Relaxed surfaces of Ca5Ru19P12 (P-62m)

Miller indices refer to the conventional cell with roughly a = 12.5 Å, c = 4.0 Å. A slab's termination, or an adsorbate's site, needn't be the most stable one. Unless it was free, the lattice is the bulk crystal's, which may come from another functional.

A (10-10) slab (5 Ca, 12 P and 19 Ru atoms), relaxed in RPBE with the first 22 atoms held:
36
Lattice="4.0154 0 0 0 12.6067 0 0 0 24.5773" pbc="T T F"
Ru 2.008 7.231 6.421
Ca 2.008 1.175 6.832
P 2.008 4.943 6.833
P 0 11.409 6.929
Ru 0 3.763 7.003
Ru 0 9 7.091
Ru 2.008 10.837 7.966
P 2.008 8.551 8.283
Ca 0 6.341 8.555
Ru 2.008 3.887 8.938
P 0 2.398 8.978
Ru 0 12.589 9.006
Ru 0 9.806 9.751
P 2.008 11.764 10.099
Ru 2.008 1.529 10.268
Ru 2.008 7.832 10.449
P 2.008 5.46 10.617
Ru 0 3.503 10.966
Ru 0 6.249 11.676
P 0 8.674 11.712
Ru 2.008 10.188 11.809
Ca 0 0 12.178
P 2.008 2.269 12.457
Ru 2.008 4.546 12.72
Ru 0 2.848 13.677
P 0 5.199 13.834
Ca 2.008 7.408 13.826
Ru 0 9.742 13.758
P 2.008 11.159 14.089
Ru 2.008 0.946 14.423
Ru 0 11.817 15.343
P 0 1.459 15.512
Ru 0 6.262 15.819
P 0 8.541 15.761
Ru 2.008 9.655 15.838
Ca 2.008 3.891 15.88

A (10-10) slab with H added as an adsorbate (10 Ca, 1 H, 24 P and 38 Ru atoms), relaxed in RPBE with the first 44 atoms held:
73
Lattice="8.0307 0 0 0 12.6067 0 0 0 24.5773" pbc="T T F"
Ru 2.008 7.231 6.421
Ru 6.023 7.231 6.421
Ca 2.008 1.175 6.832
Ca 6.023 1.175 6.832
P 2.008 4.943 6.833
P 6.023 4.943 6.833
P 0 11.409 6.929
P 4.015 11.409 6.929
Ru 0 3.763 7.003
Ru 4.015 3.763 7.003
Ru 0 9 7.091
Ru 4.015 9 7.091
Ru 2.008 10.837 7.966
Ru 6.023 10.837 7.966
P 2.008 8.551 8.283
P 6.023 8.551 8.283
Ca 0 6.341 8.555
Ca 4.015 6.341 8.555
Ru 2.008 3.887 8.938
Ru 6.023 3.887 8.938
P 0 2.398 8.978
P 4.015 2.398 8.978
Ru 0 12.589 9.006
Ru 4.015 12.589 9.006
Ru 0 9.806 9.751
Ru 4.015 9.806 9.751
P 2.008 11.764 10.099
P 6.023 11.764 10.099
Ru 2.008 1.529 10.268
Ru 6.023 1.529 10.268
Ru 2.008 7.832 10.449
Ru 6.023 7.832 10.449
P 2.008 5.46 10.617
P 6.023 5.46 10.617
Ru 0 3.503 10.966
Ru 4.015 3.503 10.966
Ru 0 6.249 11.676
Ru 4.015 6.249 11.676
P 0 8.674 11.712
P 4.015 8.674 11.712
Ru 2.008 10.188 11.809
Ru 6.023 10.188 11.809
Ca 0 0 12.178
Ca 4.015 0 12.178
P 2.021 2.278 12.456
P 6.009 2.278 12.456
Ru 2.006 4.557 12.735
Ru 6.024 4.557 12.735
Ru 0 2.829 13.645
Ru 4.015 2.86 13.695
Ru 0 9.795 13.73
P 4.015 5.208 13.845
Ca 2.005 7.413 13.819
Ca 6.025 7.413 13.819
Ru 4.015 9.757 13.759
P 0 5.199 13.852
P 2.006 11.163 14.099
P 6.025 11.163 14.099
Ru 2.012 0.944 14.416
Ru 6.019 0.944 14.416
Ru 0 11.823 15.374
Ru 4.015 11.818 15.356
P 0 1.462 15.489
P 4.015 1.458 15.516
P 0 8.46 15.646
Ru 4.015 6.28 15.823
P 4.015 8.558 15.75
Ru 1.981 9.635 15.824
Ru 6.05 9.635 15.824
Ca 1.933 3.859 15.946
Ca 6.098 3.859 15.946
Ru 0 6.188 15.902
H 0 4.723 16.921

A (10-10) slab with H added as an adsorbate (10 Ca, 1 H, 24 P and 38 Ru atoms), relaxed in RPBE with the first 44 atoms held:
73
Lattice="8.0307 0 0 0 12.6067 0 0 0 24.5773" pbc="T T F"
Ru 2.008 7.231 6.421
Ru 6.023 7.231 6.421
Ca 2.008 1.175 6.832
Ca 6.023 1.175 6.832
P 2.008 4.943 6.833
P 6.023 4.943 6.833
P 0 11.409 6.929
P 4.015 11.409 6.929
Ru 0 3.763 7.003
Ru 4.015 3.763 7.003
Ru 0 9 7.091
Ru 4.015 9 7.091
Ru 2.008 10.837 7.966
Ru 6.023 10.837 7.966
P 2.008 8.551 8.283
P 6.023 8.551 8.283
Ca 0 6.341 8.555
Ca 4.015 6.341 8.555
Ru 2.008 3.887 8.938
Ru 6.023 3.887 8.938
P 0 2.398 8.978
P 4.015 2.398 8.978
Ru 0 12.589 9.006
Ru 4.015 12.589 9.006
Ru 0 9.806 9.751
Ru 4.015 9.806 9.751
P 2.008 11.764 10.099
P 6.023 11.764 10.099
Ru 2.008 1.529 10.268
Ru 6.023 1.529 10.268
Ru 2.008 7.832 10.449
Ru 6.023 7.832 10.449
P 2.008 5.46 10.617
P 6.023 5.46 10.617
Ru 0 3.503 10.966
Ru 4.015 3.503 10.966
Ru 0 6.249 11.676
Ru 4.015 6.249 11.676
P 0 8.674 11.712
P 4.015 8.674 11.712
Ru 2.008 10.188 11.809
Ru 6.023 10.188 11.809
Ca 0 0 12.178
Ca 4.015 0 12.178
P 2.008 2.268 12.457
P 6.025 2.276 12.453
Ru 2.007 4.539 12.707
Ru 6.024 4.551 12.727
Ru 4.018 2.852 13.69
Ru 8.029 2.851 13.69
Ca 2.008 7.417 13.792
Ca 6.024 7.406 13.82
Ru 0.003 9.747 13.756
Ru 4.012 9.748 13.755
P 0.003 5.208 13.855
P 4.012 5.207 13.854
P 2.009 11.156 14.088
P 6.024 11.163 14.09
Ru 2.008 0.936 14.411
Ru 6.024 0.947 14.416
Ru 0 11.811 15.348
Ru 4.017 11.811 15.35
P 4.019 1.449 15.507
P 8.028 1.45 15.508
Ca 6.023 3.992 15.849
P 0.002 8.555 15.757
P 4.014 8.554 15.755
Ru 6.023 9.642 15.827
Ru 2.009 9.662 15.84
Ca 2.008 3.783 15.859
Ru 0.18 6.289 15.867
Ru 3.836 6.289 15.864
H 2.007 6.088 15.978

A (10-10) slab (10 Ca, 24 P and 38 Ru atoms), relaxed in RPBE with the first 44 atoms held:
72
Lattice="8.0307 0 0 0 12.6067 0 0 0 24.5773" pbc="T T F"
Ru 2.008 7.231 6.421
Ru 6.023 7.231 6.421
Ca 2.008 1.175 6.832
Ca 6.023 1.175 6.832
P 2.008 4.943 6.833
P 6.023 4.943 6.833
P 0 11.409 6.929
P 4.015 11.409 6.929
Ru 0 3.763 7.003
Ru 4.015 3.763 7.003
Ru 0 9 7.091
Ru 4.015 9 7.091
Ru 2.008 10.837 7.966
Ru 6.023 10.837 7.966
P 2.008 8.551 8.283
P 6.023 8.551 8.283
Ca 0 6.341 8.555
Ca 4.015 6.341 8.555
Ru 2.008 3.887 8.938
Ru 6.023 3.887 8.938
P 0 2.398 8.978
P 4.015 2.398 8.978
Ru 0 12.589 9.006
Ru 4.015 12.589 9.006
Ru 0 9.806 9.751
Ru 4.015 9.806 9.751
P 2.008 11.764 10.099
P 6.023 11.764 10.099
Ru 2.008 1.529 10.268
Ru 6.023 1.529 10.268
Ru 2.008 7.832 10.449
Ru 6.023 7.832 10.449
P 2.008 5.46 10.617
P 6.023 5.46 10.617
Ru 0 3.503 10.966
Ru 4.015 3.503 10.966
Ru 0 6.249 11.676
Ru 4.015 6.249 11.676
P 0 8.674 11.712
P 4.015 8.674 11.712
Ru 2.008 10.188 11.809
Ru 6.023 10.188 11.809
Ca 0 0 12.178
Ca 4.015 0 12.178
P 2.008 2.27 12.457
P 6.023 2.27 12.457
Ru 2.008 4.547 12.718
Ru 6.023 4.547 12.718
Ru 0 2.853 13.682
Ru 4.015 2.854 13.683
P 0 5.204 13.832
P 4.015 5.204 13.833
Ca 2.008 7.409 13.824
Ca 6.023 7.409 13.824
Ru 0 9.743 13.758
Ru 4.015 9.743 13.758
P 2.007 11.156 14.089
P 6.023 11.156 14.089
Ru 2.008 0.946 14.418
Ru 6.023 0.946 14.418
Ru 0 11.813 15.344
Ru 4.015 11.813 15.344
P 0 1.455 15.508
P 4.015 1.454 15.508
Ru 0 6.26 15.821
Ru 4.015 6.262 15.821
P 0 8.538 15.76
P 4.015 8.539 15.76
Ru 2.007 9.649 15.838
Ru 6.023 9.649 15.838
Ca 2.008 3.891 15.875
Ca 6.023 3.891 15.875
